Relaxed structures: amorphous In76Hf14Ga5Si5 oxide

A learned potential made each cell by melting and quenching, and DFT then relaxed it at 0 K.

A cell of the glass, with its volume free (Ga2Hf5In30O62Si2), relaxed in r2SCAN+rVV10:
101
Lattice="10.9362 0 0 0 10.9362 0 0 0 10.9362" pbc="T T T"
O 1.873 0.673 0.037
O 7.702 0.032 0.144
O 10.175 0.224 0.094
Ga 5.988 0.824 0.116
O 7.451 7.921 0.126
O 9.614 2.815 0.422
O 6.65 2.56 0.545
O 7.574 5.174 0.507
In 2.375 8.085 0.564
In 4.932 3.746 1.149
In 1.518 5.022 1.055
In 0.313 1.831 1.281
O 5.289 10.452 1.37
In 3.446 0.735 1.575
In 9.031 10.06 1.566
In 8.166 3.533 1.692
In 6.809 6.69 1.654
O 9.953 8.236 1.749
O 3.066 9.502 1.922
O 1.256 6.944 1.98
O 3.28 4.923 2.243
O 4.895 7.623 2.158
Si 4.649 9.257 2.288
O 0.773 3.652 2.447
O 10.127 0.596 2.779
O 1.893 1.288 2.769
O 4.486 2.398 2.77
O 5.907 4.962 2.765
Si 0.133 7.824 2.843
O 9.048 4.719 3.2
O 7.852 10.303 3.226
O 7.662 7.334 3.38
O 7.712 2.331 3.453
O 0.853 9.052 3.539
In 2.667 3.18 3.579
Hf 4.266 6.074 3.719
O 4.955 9.641 3.835
In 0.898 0.043 4.134
O 10.548 6.853 4.112
Hf 8.759 0.873 4.338
In 6.028 3.283 4.345
In 10.656 3.899 4.281
In 6.911 8.945 4.535
Hf 8.621 6.097 4.625
O 2.77 7.043 4.666
O 10.768 1.932 4.84
O 4.266 4.482 4.944
O 1.583 4.543 5.076
O 5.428 7.287 5.097
In 3.837 8.727 5.434
O 2.793 2.325 5.473
O 7.187 4.831 5.549
O 2.523 10.414 5.466
O 7.876 10.375 5.713
O 5.744 1.826 5.796
In 1.002 6.464 5.767
O 10.583 10.534 5.874
O 9.91 5.028 6.022
O 8.113 7.597 6.021
O 8.59 1.934 6.168
In 3.948 0.91 6.36
Hf 2.991 4.013 6.648
O 5.174 10.108 6.662
In 10.696 1.558 6.944
In 6.319 6.527 6.882
In 9.253 9.193 6.943
O 0.287 8.002 7.043
In 6.948 0.753 7.129
In 8.39 3.814 7.111
In 1.526 9.754 7.203
O 3.135 8.264 7.434
O 4.575 5.352 7.528
O 1.5 2.731 7.73
O 1.79 5.468 7.692
O 4.078 2.767 7.967
O 3.112 0.034 8.259
O 0.339 0.076 8.343
O 7.312 5.242 8.316
O 6.122 8.103 8.309
O 9.804 2.825 8.436
O 8.437 10.784 8.351
O 7.128 2.413 8.542
Hf 4.537 9.384 8.574
In 5.679 3.843 8.893
O 9.136 8.111 8.857
In 0.464 4.085 8.979
In 0.213 7.29 9.048
In 3.535 6.324 9.058
In 2.767 1.865 9.397
O 5.721 10.77 9.429
In 7.474 9.37 9.606
O 10.193 5.598 9.65
In 8.735 1.564 9.88
In 8.249 6.333 9.858
O 1.12 8.856 10.023
O 3.952 8.149 10.11
Ga 0.629 10.58 10.076
O 4.616 4.864 10.334
O 1.865 6.307 10.343
O 1.547 3.358 10.629
O 4.291 1.835 10.917

A cell of the glass, with its volume free (Ga2Hf6In30O64Si2), relaxed in r2SCAN+rVV10:
104
Lattice="10.993 0 0 0 10.993 0 0 0 10.993" pbc="T T T"
O 1.762 5.105 0.059
O 3.607 2.709 0.186
O 0.757 7.902 0.206
O 9.403 0.313 0.275
O 0.979 2.25 0.256
O 3.558 8.297 0.343
O 6.462 9.236 0.35
In 7.251 0.298 0.366
In 8.086 3.812 0.365
O 6.486 2.29 0.722
O 6.634 6.458 0.884
Hf 2.646 1.066 1.056
In 0.239 4.134 1.236
O 1.253 10.526 1.306
O 4.398 10.929 1.361
In 9.994 7.682 1.565
In 3.323 5.056 1.709
O 9.661 2.813 1.773
In 2.087 8.627 1.863
Ga 9.498 0.971 2.031
Hf 6.46 8.018 2.154
Ga 5.966 2.926 2.349
O 7.301 4.25 2.325
O 7.801 0.285 2.376
O 10.308 5.763 2.44
O 8.324 8.281 2.672
O 1.694 4.222 2.818
O 2.601 6.763 2.753
O 4.674 4.087 2.904
O 3.066 1.445 3.002
O 0.355 8.312 3.189
O 5.363 6.838 3.405
O 5.989 9.505 3.527
O 10.16 0.165 3.577
In 8.939 4.487 3.561
In 4.536 0.004 3.682
O 2.913 9.532 3.692
O 5.885 1.727 3.786
In 0.81 6.146 3.934
O 8.392 2.394 4.064
In 8.058 10.038 4.055
In 2.344 2.929 4.311
In 0.895 10.162 4.301
In 3.744 7.641 4.411
In 5.832 5.01 4.526
O 10.686 4.013 4.655
O 7.815 5.75 4.769
In 10.18 1.901 4.929
Si 7.073 1.965 4.911
O 1.27 1.267 5.057
O 4.004 3.615 5.391
O 2.275 6.484 5.519
O 7.396 0.564 5.692
O 8.964 9.052 5.65
O 6.685 3.294 5.772
O 10.638 6.368 5.797
O 4.688 0.263 6.03
In 8.623 6.975 6.226
O 4.196 8.544 6.181
O 5.157 5.932 6.255
O 1.185 9.499 6.269
O 10.212 0.48 6.425
O 1.603 3.649 6.385
O 9.518 2.955 6.733
In 4.281 2.179 6.842
Hf 10.797 4.478 6.799
In 3.23 5.013 6.849
In 1.086 7.538 7.081
In 3.134 9.993 7.229
In 0.913 1.393 7.257
Hf 9.649 9.889 7.396
O 7.189 7.818 7.476
In 6.281 0.022 7.622
Hf 5.19 7.448 7.55
O 2.808 0.972 7.786
In 7.802 3.468 7.787
O 8.939 5.325 7.795
O 6.096 2.16 7.986
O 10.16 8.055 8.043
O 0.797 5.749 8.295
O 3.509 6.505 8.28
O 3.772 3.576 8.454
O 4.953 9.45 8.493
O 8.017 10.243 8.531
O 0.42 2.95 8.615
O 2.03 8.659 8.731
O 10.927 10.97 8.854
In 10.047 6.309 9.405
O 5.863 7.076 9.518
O 8.386 2.545 9.631
In 7.5 8.427 9.569
In 2.135 3.454 9.755
O 5.772 0.475 9.887
In 5.285 2.619 9.924
In 10.257 1.733 9.959
O 6.472 4.513 10.026
In 2.519 6.887 10.058
In 0.989 9.816 10.207
O 2.832 10.972 10.256
Si 5.798 5.898 10.625
Hf 4.498 9.929 10.569
O 9.054 7.672 10.651
O 9.822 4.802 10.801
O 4.25 5.614 10.954

A cell of the glass, with its volume free (Ga2Hf5In30O62Si2), relaxed in r2SCAN+rVV10:
101
Lattice="10.9546 0 0 0 10.9546 0 0 0 10.9546" pbc="T T T"
O 9.086 1.931 0.215
O 6.747 0.267 0.412
O 8.842 4.744 0.404
O 3.214 4.988 0.444
O 7.694 7.82 0.507
In 0.56 9.356 0.634
O 3.961 2.616 0.679
O 5.819 5.572 0.816
O 1.328 2.174 1.044
In 10.343 3.333 1.135
O 9.485 10.077 1.241
In 4.994 0.921 1.304
O 0.841 4.768 1.335
O 1.67 7.64 1.36
In 7.132 4.074 1.453
O 10.136 7.281 1.532
Hf 2.608 3.706 1.915
In 8.387 0.772 1.981
O 6.764 2.162 2.347
O 1.478 10.122 2.387
Ga 0.155 6.056 2.464
In 8.717 8.401 2.518
O 9.928 2.081 2.784
In 5.165 6.154 2.751
O 3.182 1.797 2.948
In 1.007 1.064 3.048
O 4.87 10.842 3.096
O 9.648 5.043 3.204
O 4.344 7.968 3.225
O 3.653 4.75 3.288
In 2.3 8.357 3.261
O 7.752 10.124 3.324
O 6.516 4.607 3.444
O 7.072 7.327 3.475
O 1.301 3.334 3.742
O 1.273 6.537 3.81
In 5.973 9.141 3.917
Si 3.955 0.88 4.036
O 10.039 8.628 4.214
In 6.67 2.612 4.481
In 10.28 3.475 4.469
In 7.941 5.674 4.6
O 10.912 0.713 4.818
O 2.836 0.091 4.881
O 4.886 1.752 5.04
In 2.674 4.33 5.102
In 9.24 10.309 5.153
O 8.321 3.571 5.272
O 7.839 0.913 5.365
In 0.189 7.27 5.439
O 2.238 8.269 5.566
O 5.31 9.723 5.739
O 9.477 6.077 5.886
O 4.145 5.616 6.143
O 1.321 5.426 6.357
O 6.761 6.219 6.435
Hf 3.387 9.752 6.401
In 1.054 1.343 6.48
O 2.642 2.738 6.497
O 10.738 3.178 6.555
O 8.09 9.159 6.573
O 5.819 3.715 6.676
In 8.675 2.094 6.82
Si 5.541 5.281 6.98
In 4.57 2.053 7.247
In 2.744 6.722 7.219
In 8.577 7.282 7.301
O 10.679 7.98 7.34
In 6.565 10.27 7.415
O 10.269 0.57 7.454
O 1.889 10.637 7.462
O 6.575 1.402 7.765
O 3.808 8.312 7.814
O 4.415 10.835 7.938
Hf 0.661 4.364 8.078
In 0.426 9.532 8.466
O 5.217 5.578 8.601
O 8.798 2.884 8.7
O 2.073 5.645 8.894
O 8.434 0.046 9.13
O 3.747 2.567 9.103
O 7.905 6.293 9.118
O 0.942 2.669 9.177
O 10.214 5.225 9.157
O 6.206 9.081 9.24
In 10.189 1.282 9.464
Ga 8.384 4.465 9.503
Hf 4.022 9.415 9.529
In 7.192 1.615 9.756
O 2.014 8.723 9.765
O 10.097 8.669 9.975
In 4.629 4.171 10.134
O 0.837 0.12 10.171
In 6.163 7.028 10.163
Hf 2.388 1.601 10.323
O 6.681 3.56 10.267
In 8.073 9.606 10.525
In 9.512 6.756 10.604
In 2.478 6.774 10.658
O 4.346 7.809 10.707
O 3.649 0.039 10.787

A cell of the glass, with its volume free (Ga2Hf6In30O64Si2), relaxed in r2SCAN+rVV10:
104
Lattice="11.1238 0 0 0 11.1238 0 0 0 11.1238" pbc="T T T"
In 8.288 2.602 0.007
O 1.448 6.01 0.04
In 9.952 8.921 0.3
O 4.236 4.937 0.708
O 0.908 9.165 0.781
O 1.496 3.384 1.16
O 7.338 7.333 1.365
O 3.27 7.597 1.411
O 10.076 4.153 1.486
In 8.61 5.705 1.64
O 3.823 2.135 1.694
O 10.192 7.18 1.775
In 4.156 9.494 1.777
In 5.739 1.48 1.924
O 8.016 1.756 1.891
In 1.254 7.13 1.929
O 10.811 1.099 2.012
O 6.018 10.584 2.026
In 3.189 4.061 2.307
O 9.612 9.751 2.313
Ga 9.183 0.425 2.502
In 0.759 10.416 2.534
In 0.158 2.979 2.814
O 2.798 10.735 2.875
O 1.845 5.557 3.149
O 7.6 4.907 3.257
O 5.084 8.555 3.413
O 0.902 8.451 3.624
In 6.899 9.647 3.663
In 7.969 2.903 3.831
In 9.917 8.035 3.842
O 6.037 2.151 3.855
O 1.967 3.018 3.917
O 4.364 4.733 4.004
In 4.635 6.791 4.135
O 8.435 0.298 4.214
In 2.433 1.033 4.377
O 0.523 0.293 4.455
O 9.962 2.939 4.5
O 7.932 8.045 4.535
O 9.879 6.074 4.772
In 2.416 4.924 5.08
In 7.791 5.854 5.152
In 5.262 3.279 5.46
In 9.992 0.154 5.646
O 3.87 1.671 5.64
O 3.066 6.978 5.627
O 6.25 9.941 5.628
O 7.332 3.746 5.744
In 1.513 8.506 5.678
O 10.46 9.217 5.714
In 10.461 4.464 5.912
O 5.878 6.518 5.856
O 2.594 10.337 6.178
In 4.916 0.074 6.28
O 1.213 4.221 6.547
O 3.962 4.345 6.723
In 6.809 8.263 6.732
O 0.589 7.241 7.087
O 6.068 1.654 7.221
O 8.314 6.687 7.235
In 8.047 2.588 7.447
O 9.559 0.972 7.496
In 4.252 6.333 7.491
In 9.881 8.171 7.47
O 1.612 1.425 7.609
O 9.393 4.153 7.601
Si 2.298 11.081 7.641
O 8.257 9.489 7.657
O 4.973 8.359 7.789
In 2.516 3.545 8.063
O 3.884 0.034 8.249
O 1.383 10.126 8.558
O 6.921 3.988 8.703
O 2.597 5.705 8.81
Hf 8.4 5.417 8.979
In 0.9 6.88 9.136
In 11.103 1.268 9.198
Hf 5.607 1.459 9.172
O 7.714 1.472 9.32
Hf 8.222 10.633 9.266
O 6.11 10.64 9.416
O 4.035 2.714 9.479
O 4.987 6.031 9.469
O 10.534 8.29 9.495
Hf 4.528 9.367 9.466
O 1.336 3.163 9.685
O 10.286 5.581 9.731
O 7.555 7.053 9.789
O 2.77 8.262 9.778
O 10.039 2.784 10.182
O 9.871 10.927 10.26
In 5.685 4.33 10.431
Ga 1.814 9.948 10.45
O 1.313 0.604 10.688
Hf 3.474 6.501 10.779
Hf 0.157 4.257 10.924
O 5.417 8.274 10.913
O 7.908 9.33 10.868
O 7.781 4.669 11.05
Si 7.028 7.931 11.035
O 3.631 10.465 11.011
In 2.688 2.023 11.085
O 6.104 2.285 11.079

A cell of the glass, with its volume free (Ga2Hf5In30O62Si2), relaxed in r2SCAN+rVV10:
101
Lattice="10.9777 0 0 0 10.9777 0 0 0 10.9777" pbc="T T T"
O 5.034 1.764 0.043
In 3.786 3.551 0.034
O 8.506 3.915 0.104
O 7.861 6.952 0.067
O 0.202 6.653 0.168
O 5.681 4.553 0.35
In 8.563 10.768 0.584
Si 2.444 10.279 0.657
In 2.283 7.075 0.819
In 0.749 1.721 0.954
In 6.931 2.788 0.977
O 4.672 7.52 1.129
O 9.703 9.146 1.251
O 6.577 9.656 1.297
O 3.855 10.282 1.376
O 2.421 2.95 1.576
O 1.245 10.708 1.707
Hf 5.396 0.477 1.814
In 9.866 4.065 1.772
O 7.479 0.942 2.035
In 8.61 7.483 1.965
O 3.136 5.428 2.137
In 5.263 5.732 2.054
O 10.264 2.069 2.362
O 5.197 2.43 2.377
Si 2.303 4.13 2.719
O 1.408 7.885 2.663
O 7.911 3.564 2.845
O 9.368 5.758 2.831
O 0.766 4.571 2.918
O 6.841 6.887 2.903
In 5.483 8.684 2.88
In 0.046 9.684 3.029
O 4.973 10.788 3.634
In 8.624 1.679 3.682
O 9.792 8.074 3.751
In 0.148 6.36 3.925
O 5.444 4.846 4.039
O 4.162 7.649 4.107
O 2.998 3.801 4.16
In 7.624 5.235 4.182
Ga 2.464 8.321 4.19
O 9.529 10.696 4.206
O 6.815 9.415 4.329
In 4.973 2.744 4.362
O 1.735 9.95 4.571
O 6.821 1.682 4.993
In 3.66 5.726 4.964
Hf 8.505 8.81 5.14
O 1.82 6.826 5.165
O 4.237 1.24 5.638
O 9.534 2.206 5.571
O 10.283 5.407 5.584
Hf 5.873 10.811 5.559
O 7.677 7.072 5.713
In 2.361 0.511 5.924
O 7.644 4.444 6.069
In 9.835 0.208 6.311
O 1.717 2.533 6.258
In 10.909 3.598 6.298
O 10.005 8.899 6.425
O 7.784 10.304 6.487
O 5.115 9.22 6.686
O 4.565 5.759 6.801
In 7.548 2.575 6.878
In 5.995 7.283 7.054
O 0.733 10.86 7.05
In 8.919 5.792 7.164
O 6.089 1.063 7.534
In 0.559 8.241 7.48
O 1.666 4.831 7.899
O 2.473 7.829 7.872
O 9.029 1.226 8.015
Ga 2.108 3.024 8.009
O 2.962 0.129 8.148
O 9.952 4.101 8.197
O 7.417 6.537 8.384
In 3.362 6.012 8.48
O 10.344 6.778 8.489
In 3.878 9.207 8.472
In 7.449 10.843 8.622
O 0.639 2.175 8.767
O 7.491 3.42 8.808
O 3.674 3.039 8.945
Hf 0.903 0.211 9.081
In 4.653 1.162 9.056
O 4.956 7.417 9.072
O 0.016 9.418 9.183
O 5.44 10.163 9.534
Hf 9.401 2.577 9.583
In 0.423 5.198 9.619
In 7.229 5.186 9.914
O 8.099 9.362 9.887
In 9.783 8.035 10.173
O 7.785 1.326 10.367
O 2.729 5.415 10.402
O 10.368 0.808 10.537
O 2.266 0.613 10.626
In 6.155 8.378 10.622
O 2.337 8.93 10.746
O 0.001 3.54 10.922

A cell of the glass, with its volume free (Ga2Hf6In30O64Si2), relaxed in r2SCAN+rVV10:
104
Lattice="11.1307 0 0 0 11.1307 0 0 0 11.1307" pbc="T T T"
Hf 0.95 7.022 0.097
Hf 4.012 5.429 0.21
O 7.08 1.076 0.626
Hf 6.786 7.358 0.6
O 7.658 5.464 0.735
O 2.905 7.185 0.705
In 7.046 3.191 1.005
O 0.608 8.882 1.113
O 5.564 9.053 1.296
O 0.886 0.566 1.441
O 8.386 8.256 1.513
In 9.867 9.687 1.456
O 3.353 4.305 1.742
In 9.703 5.133 1.681
O 0.445 3.7 1.819
O 5.357 6.333 1.874
Hf 10.525 1.926 1.969
O 8.92 3.199 2.009
O 0.413 6.455 2.006
In 6.35 10.891 2.006
O 9.204 0.364 2.144
In 2.725 0.096 2.193
O 4.602 0.895 2.411
O 2.904 9.238 2.525
In 4.283 2.858 3.002
O 6.267 3.472 3.03
In 1.76 4.91 3.025
In 4.512 8.032 3.124
In 1.22 8.205 3.209
O 8.751 5.883 3.341
In 6.532 5.509 3.458
In 8.475 8.029 3.607
O 10.362 9.193 3.636
O 7.393 10.021 3.602
O 2.82 6.778 3.76
O 10.909 1.438 3.988
O 2.601 3.299 4.078
O 6.468 7.53 4.063
In 9.014 0.138 4.202
O 2.22 0.357 4.404
O 0.536 5.566 4.705
O 4.775 9.515 4.663
Ga 9.875 5.539 4.921
Si 0.89 0.998 5.083
O 7.979 1.56 5.155
O 4.802 1.939 5.174
In 6.787 3.154 5.39
O 6.047 5.069 5.441
O 9.264 7.281 5.497
O 1.32 8.513 5.613
In 4.048 11.128 5.606
O 8.718 4.384 5.712
In 6.55 9.115 5.655
In 2.25 6.588 5.809
In 10.441 9.103 5.894
O 8.533 10.112 6
In 3.261 3.013 6.052
O 0.034 0.089 6.173
O 1.293 2.168 6.184
O 3.081 4.914 6.573
In 7.677 5.932 6.715
In 7.809 0.808 7.072
O 3.731 7.632 7.1
O 5.917 10.748 7.052
O 6.786 7.756 7.188
O 6.628 2.567 7.434
O 2.991 10.823 7.37
In 2.228 8.888 7.725
Hf 0.187 1.608 7.85
O 1.279 6.578 7.875
O 10.47 8.802 7.902
O 9.355 5.86 8.073
O 9.429 1.345 8.262
O 3.656 2.738 8.265
In 5.241 7.008 8.412
Ga 10.725 6.988 8.387
In 2.317 4.764 8.47
O 6.628 5.204 8.479
O 0.715 3.374 8.661
Si 5.897 10.645 8.727
Hf 5.649 3.436 9.01
O 7.532 10.626 9.046
O 1.196 0.631 9.179
In 3.315 0.83 9.152
O 4.216 5.131 9.224
O 5.023 9.398 9.227
O 5.389 0.943 9.334
In 8.954 9.004 9.346
In 8.383 5.253 9.804
O 1.967 8.725 9.811
O 7.667 3.161 10.015
O 7.698 7.519 9.965
O 10.546 7.664 10.132
In 8.596 1.177 10.267
O 5.138 7.091 10.526
O 1.93 5.173 10.6
O 9.841 10.444 10.601
In 0.464 3.627 10.737
O 10.307 5.239 10.831
In 0.948 10.444 10.757
O 10.371 2 11.04
In 3.867 8.909 11
O 5.295 3.753 11.055
O 3.098 10.919 11.08
